Relaxed structures from a DFT study of N2H4 adsorbed on Mo(110) precovered with 1.7 (CH3)3CN per nm²

They can include metastable forms and reference structures, such as a clean host or a free molecule. Learned potentials proposed many of the starting structures, and made any amorphous part.

A slab (C12H31Mo100N5), relaxed in rev-vdW-DF2 with the first 50 atoms held:
148
Lattice="13.6343 0 0 -4.5448 12.8545 0 0 0 25" pbc="T T F"
Mo 0 0 6
Mo 2.727 0 6
Mo 5.454 0 6
Mo 8.181 0 6
Mo 10.907 0 6
Mo -0.909 2.571 6
Mo 1.818 2.571 6
Mo 4.545 2.571 6
Mo 7.272 2.571 6
Mo 9.998 2.571 6
Mo -1.818 5.142 6
Mo 0.909 5.142 6
Mo 3.636 5.142 6
Mo 6.363 5.142 6
Mo 9.089 5.142 6
Mo -2.727 7.713 6
Mo 0 7.713 6
Mo 2.727 7.713 6
Mo 5.454 7.713 6
Mo 8.181 7.713 6
Mo -3.636 10.284 6
Mo -0.909 10.284 6
Mo 1.818 10.284 6
Mo 4.545 10.284 6
Mo 7.272 10.284 6
Mo 0.909 1.286 8.226
Mo 3.636 1.286 8.226
Mo 6.363 1.286 8.226
Mo 9.089 1.286 8.226
Mo 11.816 1.286 8.226
Mo 0 3.856 8.226
Mo 2.727 3.856 8.226
Mo 5.454 3.856 8.226
Mo 8.181 3.856 8.226
Mo 10.907 3.856 8.226
Mo -0.909 6.427 8.226
Mo 1.818 6.427 8.226
Mo 4.545 6.427 8.226
Mo 7.272 6.427 8.226
Mo 9.999 6.427 8.226
Mo -1.818 8.998 8.226
Mo 0.909 8.998 8.226
Mo 3.636 8.998 8.226
Mo 6.363 8.998 8.226
Mo 9.089 8.998 8.226
Mo -2.727 11.569 8.226
Mo 0 11.569 8.226
Mo 2.727 11.569 8.226
Mo 5.454 11.569 8.226
Mo 8.181 11.569 8.226
Mo 5.452 0.002 10.447
Mo 10.922 0.002 10.422
Mo 4.526 2.564 10.425
Mo 12.725 2.553 10.423
Mo 2.739 7.705 10.411
Mo 8.174 7.729 10.411
Mo -0.901 10.286 10.444
Mo 0.001 0.001 10.453
Mo 1.81 2.575 10.467
Mo 7.262 2.572 10.465
Mo 10.004 2.566 10.452
Mo -1.81 5.132 10.461
Mo 0.903 5.145 10.47
Mo 3.635 5.14 10.483
Mo 6.367 5.14 10.476
Mo 9.084 5.146 10.46
Mo -0.001 7.719 10.47
Mo 5.451 7.712 10.485
Mo 10.893 7.722 10.459
Mo -3.621 10.274 10.466
Mo 1.827 10.278 10.47
Mo 4.543 10.29 10.476
Mo 7.279 10.283 10.466
Mo -1.82 12.85 10.453
Mo 3.647 12.852 10.468
Mo 9.994 6.389 12.548
Mo 0.904 1.309 12.593
Mo 3.663 1.3 12.592
Mo 6.369 1.282 12.584
Mo 9.097 1.287 12.579
Mo 11.826 1.281 12.58
Mo 2.824 3.815 12.615
Mo 10.91 3.844 12.58
Mo 0.012 3.853 12.639
Mo -0.947 6.442 12.646
Mo 4.453 6.495 12.631
Mo 6.446 8.922 12.613
Mo 0.895 9.012 12.572
Mo -2.706 11.602 12.554
Mo 0.004 11.59 12.596
Mo 5.46 11.556 12.643
Mo 8.17 11.595 12.574
Mo 8.225 3.827 12.655
Mo 5.462 3.86 12.663
Mo 1.82 6.435 12.657
Mo 7.249 6.405 12.652
Mo -1.796 8.981 12.682
Mo 3.632 8.991 12.666
Mo 9.063 8.985 12.671
Mo 2.686 11.591 12.653
N 0.406 5.46 13.934
N 4.066 10.651 13.935
N 6.862 4.779 13.95
N -2.467 8.967 14.873
N 9.705 9.111 14.872
H -2.256 7.996 15.144
H 9.497 10.104 15.056
H 2.394 4.306 15.326
C 6.81 4.844 15.44
C 0.492 5.362 15.421
H 5.161 6.274 15.428
H 5.75 9.146 15.42
C 4.149 10.626 15.427
H 0.975 3.228 15.477
H 7.63 6.855 15.543
H -2.032 9.614 15.544
H 6.322 10.84 15.515
H -1.34 4.189 15.62
H 4.654 4.565 15.576
H 8.866 5.559 15.618
H 2.103 6.809 15.588
H 9.276 8.526 15.603
H 3.269 8.646 15.592
H 4.656 12.744 15.591
H 6.372 2.72 15.666
H 8.11 3.109 15.693
H -1.592 5.941 15.717
H 0.48 7.531 15.677
H 2.081 9.975 15.659
H 2.908 12.406 15.665
C 1.403 4.188 15.806
C 5.415 5.298 15.887
C 7.856 5.851 15.949
C 5.54 10.142 15.858
C 7.114 3.455 16.017
C -0.907 5.126 16.006
C 1.084 6.66 15.981
C 3.089 9.664 15.976
C 3.9 12.039 15.975
H 1.559 4.15 16.896
H 5.37 5.41 16.982
H 7.837 5.901 17.049
H 5.599 10.055 16.955
H 7.092 3.482 17.118
H -0.861 5.073 17.106
H 1.136 6.625 17.081
H 3.125 9.632 17.076
H 3.946 12.035 17.075

A slab (C12H31Mo100N5), relaxed in rev-vdW-DF2 with the first 50 atoms held:
148
Lattice="13.6343 0 0 -4.5448 12.8545 0 0 0 25" pbc="T T F"
Mo 0 0 6
Mo 2.727 0 6
Mo 5.454 0 6
Mo 8.181 0 6
Mo 10.907 0 6
Mo -0.909 2.571 6
Mo 1.818 2.571 6
Mo 4.545 2.571 6
Mo 7.272 2.571 6
Mo 9.998 2.571 6
Mo -1.818 5.142 6
Mo 0.909 5.142 6
Mo 3.636 5.142 6
Mo 6.363 5.142 6
Mo 9.089 5.142 6
Mo -2.727 7.713 6
Mo 0 7.713 6
Mo 2.727 7.713 6
Mo 5.454 7.713 6
Mo 8.181 7.713 6
Mo -3.636 10.284 6
Mo -0.909 10.284 6
Mo 1.818 10.284 6
Mo 4.545 10.284 6
Mo 7.272 10.284 6
Mo 0.909 1.286 8.226
Mo 3.636 1.286 8.226
Mo 6.363 1.286 8.226
Mo 9.089 1.286 8.226
Mo 11.816 1.286 8.226
Mo 0 3.856 8.226
Mo 2.727 3.856 8.226
Mo 5.454 3.856 8.226
Mo 8.181 3.856 8.226
Mo 10.907 3.856 8.226
Mo -0.909 6.427 8.226
Mo 1.818 6.427 8.226
Mo 4.545 6.427 8.226
Mo 7.272 6.427 8.226
Mo 9.999 6.427 8.226
Mo -1.818 8.998 8.226
Mo 0.909 8.998 8.226
Mo 3.636 8.998 8.226
Mo 6.363 8.998 8.226
Mo 9.089 8.998 8.226
Mo -2.727 11.569 8.226
Mo 0 11.569 8.226
Mo 2.727 11.569 8.226
Mo 5.454 11.569 8.226
Mo 8.181 11.569 8.226
Mo -1.808 5.129 10.404
Mo 6.357 5.134 10.442
Mo 3.632 5.16 10.426
Mo -3.635 10.288 10.445
Mo 1.838 10.293 10.425
Mo 7.268 10.288 10.449
Mo 3.641 12.838 10.431
Mo 9.07 12.846 10.427
Mo 0.918 12.85 10.449
Mo 2.721 0.002 10.463
Mo 10.899 0.003 10.471
Mo -0.908 2.57 10.477
Mo 1.823 2.565 10.473
Mo 4.543 2.577 10.464
Mo 7.279 2.562 10.469
Mo 9.988 2.572 10.478
Mo 0.906 5.142 10.483
Mo 9.087 5.148 10.47
Mo -2.719 7.704 10.461
Mo -0.003 7.72 10.472
Mo 2.72 7.722 10.462
Mo 5.468 7.709 10.462
Mo 8.166 7.718 10.462
Mo -0.894 10.28 10.468
Mo 4.557 10.274 10.46
Mo 4.498 6.379 12.543
Mo 11.913 1.24 12.602
Mo 3.69 1.255 12.649
Mo 6.367 1.279 12.58
Mo 5.449 3.84 12.581
Mo -0.095 3.913 12.619
Mo 1.872 6.352 12.622
Mo 10.004 6.45 12.567
Mo 0.913 8.984 12.649
Mo 3.613 8.982 12.588
Mo 9.128 9.03 12.552
Mo -2.712 11.569 12.584
Mo 0.009 11.568 12.579
Mo 2.742 11.559 12.573
Mo 5.459 11.576 12.598
Mo 8.214 11.584 12.594
Mo 0.928 1.298 12.66
Mo 9.113 1.291 12.659
Mo 2.705 3.835 12.661
Mo 8.124 3.894 12.654
Mo 10.904 3.868 12.659
Mo -0.922 6.412 12.658
Mo 7.308 6.408 12.682
Mo -1.843 9.018 12.657
Mo 6.326 9.019 12.672
N 9.48 2.942 13.939
N -0.469 8.046 13.939
N 2.342 2.199 13.952
N 6.74 8.459 14.848
N 6.877 6.999 14.855
H 5.947 6.608 15.069
H 7.664 8.86 15.07
C 2.307 2.241 15.443
C 9.515 2.871 15.43
H 1.022 6.322 15.385
C -0.39 7.982 15.43
H 8.941 0.764 15.52
H 11.326 1.665 15.469
H 0.694 3.707 15.46
H 1.792 7.932 15.51
H 1.815 0.123 15.633
H 7.566 1.899 15.59
H 0.146 2.009 15.575
H 4.383 2.889 15.627
H 11.62 3.425 15.568
H 3.205 4.228 15.579
H 9.637 5.039 15.647
H -1.519 6.119 15.573
H 7.546 6.692 15.576
H 6.057 8.776 15.552
H 0.367 10.02 15.623
H 3.563 0.469 15.668
H 7.973 4.375 15.687
H -2.523 7.59 15.661
H -1.407 9.894 15.706
C 0.934 7.326 15.843
C 8.604 1.736 15.92
C 10.95 2.613 15.897
C 0.924 2.719 15.9
C 2.576 0.834 15.996
C 3.382 3.208 15.961
C 9.015 4.204 16.009
C -1.562 7.148 15.97
C -0.465 9.405 16.003
H 0.99 7.207 16.937
H 8.62 1.679 17.02
H 10.999 2.537 16.995
H 0.88 2.811 16.997
H 2.554 0.845 17.097
H 3.369 3.239 17.062
H 9.047 4.18 17.11
H -1.525 7.101 17.07
H -0.412 9.378 17.102

A slab (C12H31Mo100N5), relaxed in rev-vdW-DF2 with the first 50 atoms held:
148
Lattice="13.6343 0 0 -4.5448 12.8545 0 0 0 25" pbc="T T F"
Mo 0 0 6
Mo 2.727 0 6
Mo 5.454 0 6
Mo 8.181 0 6
Mo 10.907 0 6
Mo -0.909 2.571 6
Mo 1.818 2.571 6
Mo 4.545 2.571 6
Mo 7.272 2.571 6
Mo 9.998 2.571 6
Mo -1.818 5.142 6
Mo 0.909 5.142 6
Mo 3.636 5.142 6
Mo 6.363 5.142 6
Mo 9.089 5.142 6
Mo -2.727 7.713 6
Mo 0 7.713 6
Mo 2.727 7.713 6
Mo 5.454 7.713 6
Mo 8.181 7.713 6
Mo -3.636 10.284 6
Mo -0.909 10.284 6
Mo 1.818 10.284 6
Mo 4.545 10.284 6
Mo 7.272 10.284 6
Mo 0.909 1.286 8.226
Mo 3.636 1.286 8.226
Mo 6.363 1.286 8.226
Mo 9.089 1.286 8.226
Mo 11.816 1.286 8.226
Mo 0 3.856 8.226
Mo 2.727 3.856 8.226
Mo 5.454 3.856 8.226
Mo 8.181 3.856 8.226
Mo 10.907 3.856 8.226
Mo -0.909 6.427 8.226
Mo 1.818 6.427 8.226
Mo 4.545 6.427 8.226
Mo 7.272 6.427 8.226
Mo 9.999 6.427 8.226
Mo -1.818 8.998 8.226
Mo 0.909 8.998 8.226
Mo 3.636 8.998 8.226
Mo 6.363 8.998 8.226
Mo 9.089 8.998 8.226
Mo -2.727 11.569 8.226
Mo 0 11.569 8.226
Mo 2.727 11.569 8.226
Mo 5.454 11.569 8.226
Mo 8.181 11.569 8.226
Mo 5.453 0.002 10.447
Mo 10.922 0.002 10.422
Mo 4.526 2.564 10.425
Mo 12.725 2.552 10.422
Mo 2.74 7.705 10.41
Mo 8.175 7.729 10.41
Mo -0.901 10.286 10.444
Mo 0.001 0.001 10.452
Mo 1.811 2.576 10.468
Mo 7.263 2.572 10.465
Mo 10.004 2.566 10.452
Mo -1.811 5.132 10.461
Mo 0.904 5.145 10.47
Mo 3.636 5.141 10.485
Mo 6.367 5.139 10.475
Mo 9.084 5.147 10.461
Mo -0.001 7.719 10.47
Mo 5.452 7.712 10.485
Mo 10.894 7.721 10.461
Mo -3.62 10.273 10.466
Mo 1.827 10.278 10.47
Mo 4.544 10.29 10.476
Mo 7.28 10.282 10.466
Mo -1.819 12.85 10.453
Mo 3.648 12.852 10.468
Mo 0.904 1.309 12.594
Mo 3.663 1.3 12.59
Mo 6.371 1.281 12.584
Mo 9.098 1.288 12.581
Mo 11.826 1.282 12.58
Mo 2.825 3.815 12.622
Mo 10.91 3.844 12.579
Mo 0.013 3.852 12.637
Mo -0.944 6.439 12.647
Mo 9.993 6.39 12.55
Mo 4.454 6.495 12.633
Mo 6.449 8.921 12.612
Mo 0.895 9.011 12.572
Mo -2.704 11.602 12.553
Mo 0.004 11.589 12.597
Mo 5.461 11.558 12.642
Mo 8.171 11.596 12.572
Mo 8.221 3.823 12.655
Mo 5.459 3.862 12.66
Mo 1.822 6.437 12.654
Mo 7.252 6.401 12.652
Mo -1.794 8.981 12.685
Mo 3.634 8.991 12.665
Mo 9.064 8.985 12.672
Mo 2.687 11.59 12.653
N 0.416 5.455 13.932
N 4.07 10.651 13.934
N 6.861 4.778 13.952
N -2.471 8.95 14.877
N 9.711 9.146 14.875
H 9.54 10.154 15.017
H -2.298 7.962 15.113
H 2.465 4.398 15.316
C 6.792 4.824 15.443
C 0.509 5.356 15.42
H 5.833 9.229 15.41
C 4.157 10.625 15.426
H 1.102 3.25 15.473
H 4.65 5.219 15.478
H 5.663 6.691 15.479
H 6.317 10.948 15.513
H 5.738 2.921 15.615
H -1.258 4.088 15.614
H 8.186 6.485 15.583
H 2.037 6.891 15.588
H 3.381 8.603 15.59
H 9.259 8.608 15.629
H -2.012 9.558 15.569
H 4.562 12.764 15.597
H 7.512 2.778 15.682
H 8.963 4.884 15.689
H -1.604 5.823 15.718
H 0.378 7.52 15.684
H 2.126 9.869 15.658
H 2.832 12.342 15.669
C 1.482 4.231 15.8
C 5.58 5.662 15.872
C 5.572 10.21 15.853
C 6.657 3.398 15.995
C -0.876 5.045 16.004
C 8.076 5.464 15.991
C 1.03 6.683 15.983
C 3.149 9.61 15.974
C 3.841 12.022 15.978
H 1.645 4.2 16.889
H 5.635 10.121 16.95
H 5.503 5.712 16.971
H 6.614 3.415 17.096
H -0.827 4.989 17.103
H 8.04 5.519 17.091
H 1.087 6.646 17.083
H 3.186 9.58 17.075
H 3.886 12.017 17.078

A slab (C12H31Mo100N5), relaxed in rev-vdW-DF2 with the first 50 atoms held:
148
Lattice="13.6343 0 0 -4.5448 12.8545 0 0 0 25" pbc="T T F"
Mo 0 0 6
Mo 2.727 0 6
Mo 5.454 0 6
Mo 8.181 0 6
Mo 10.907 0 6
Mo -0.909 2.571 6
Mo 1.818 2.571 6
Mo 4.545 2.571 6
Mo 7.272 2.571 6
Mo 9.998 2.571 6
Mo -1.818 5.142 6
Mo 0.909 5.142 6
Mo 3.636 5.142 6
Mo 6.363 5.142 6
Mo 9.089 5.142 6
Mo -2.727 7.713 6
Mo 0 7.713 6
Mo 2.727 7.713 6
Mo 5.454 7.713 6
Mo 8.181 7.713 6
Mo -3.636 10.284 6
Mo -0.909 10.284 6
Mo 1.818 10.284 6
Mo 4.545 10.284 6
Mo 7.272 10.284 6
Mo 0.909 1.286 8.226
Mo 3.636 1.286 8.226
Mo 6.363 1.286 8.226
Mo 9.089 1.286 8.226
Mo 11.816 1.286 8.226
Mo 0 3.856 8.226
Mo 2.727 3.856 8.226
Mo 5.454 3.856 8.226
Mo 8.181 3.856 8.226
Mo 10.907 3.856 8.226
Mo -0.909 6.427 8.226
Mo 1.818 6.427 8.226
Mo 4.545 6.427 8.226
Mo 7.272 6.427 8.226
Mo 9.999 6.427 8.226
Mo -1.818 8.998 8.226
Mo 0.909 8.998 8.226
Mo 3.636 8.998 8.226
Mo 6.363 8.998 8.226
Mo 9.089 8.998 8.226
Mo -2.727 11.569 8.226
Mo 0 11.569 8.226
Mo 2.727 11.569 8.226
Mo 5.454 11.569 8.226
Mo 8.181 11.569 8.226
Mo 0.022 0.011 10.425
Mo 1.818 2.565 10.44
Mo 7.269 2.568 10.396
Mo 12.724 2.568 10.448
Mo -2.725 7.734 10.425
Mo 2.731 7.724 10.444
Mo 5.454 7.692 10.425
Mo -0.907 10.265 10.429
Mo 5.442 0 10.472
Mo 8.174 0.011 10.462
Mo 4.538 2.575 10.476
Mo 9.987 2.574 10.467
Mo 0.922 5.132 10.463
Mo 3.618 5.143 10.461
Mo 6.372 5.13 10.465
Mo 9.099 5.142 10.471
Mo 11.81 5.146 10.463
Mo 0.014 7.702 10.456
Mo 8.186 7.712 10.485
Mo -3.638 10.293 10.469
Mo 1.811 10.291 10.47
Mo 4.546 10.28 10.465
Mo 7.269 10.287 10.47
Mo -1.81 12.845 10.476
Mo 6.372 12.85 10.463
Mo 0.893 1.251 12.587
Mo 6.367 1.309 12.644
Mo 9.074 1.282 12.584
Mo 11.81 1.278 12.577
Mo -0.031 3.828 12.564
Mo 8.177 3.83 12.647
Mo 5.493 3.876 12.568
Mo -0.915 6.414 12.563
Mo 4.573 6.468 12.556
Mo 7.208 6.493 12.623
Mo 9.18 8.922 12.625
Mo -1.8 8.992 12.575
Mo 0.9 9.011 12.599
Mo 3.641 8.997 12.584
Mo 2.797 11.528 12.607
Mo -2.75 11.561 12.584
Mo 8.172 11.559 12.649
Mo 3.585 1.315 12.662
Mo 2.739 3.839 12.682
Mo 10.937 3.827 12.659
Mo 1.818 6.437 12.669
Mo 9.99 6.415 12.661
Mo 6.387 9.009 12.655
Mo 0.022 11.568 12.652
Mo 5.423 11.586 12.659
N 4.971 0.355 13.932
N 9.547 4.788 13.941
N 6.795 10.633 13.95
N 2.599 4.5 14.876
N 1.929 5.803 14.866
H 3.596 4.673 15.074
H 0.929 5.634 15.055
C 5.06 0.268 15.42
C 9.459 4.847 15.431
H 7.98 6.449 15.381
H 8.383 9.009 15.4
C 6.866 10.575 15.44
H 2.081 11.607 15.357
H 7.239 0.428 15.495
H 7.276 4.81 15.502
H 9.048 10.665 15.532
H -0.433 11.157 15.535
H 5.598 2.374 15.635
H 8.779 2.782 15.618
H 2.2 3.883 15.598
H 2.319 6.432 15.581
H 10.522 6.752 15.578
H 5.849 8.646 15.575
H 7.488 12.658 15.635
H 3.847 2.036 15.744
H 10.547 2.975 15.713
H 11.572 5.314 15.675
H 4.758 10.055 15.663
H 5.725 12.416 15.709
H -1.571 12.524 15.65
C 8.108 5.45 15.839
C 1.899 12.595 15.824
C 8.228 10.005 15.859
C -0.57 12.172 15.947
C 4.847 1.664 16.023
C 9.585 3.428 16.004
C 10.595 5.725 15.976
C 5.744 9.67 15.972
C 6.696 11.99 16.011
H 8.044 5.567 16.933
H 1.969 12.471 16.917
H 8.287 9.888 16.953
H -0.527 12.108 17.046
H 4.921 1.627 17.121
H 9.524 3.452 17.104
H 10.55 5.772 17.076
H 5.779 9.625 17.072
H 6.745 11.967 17.111
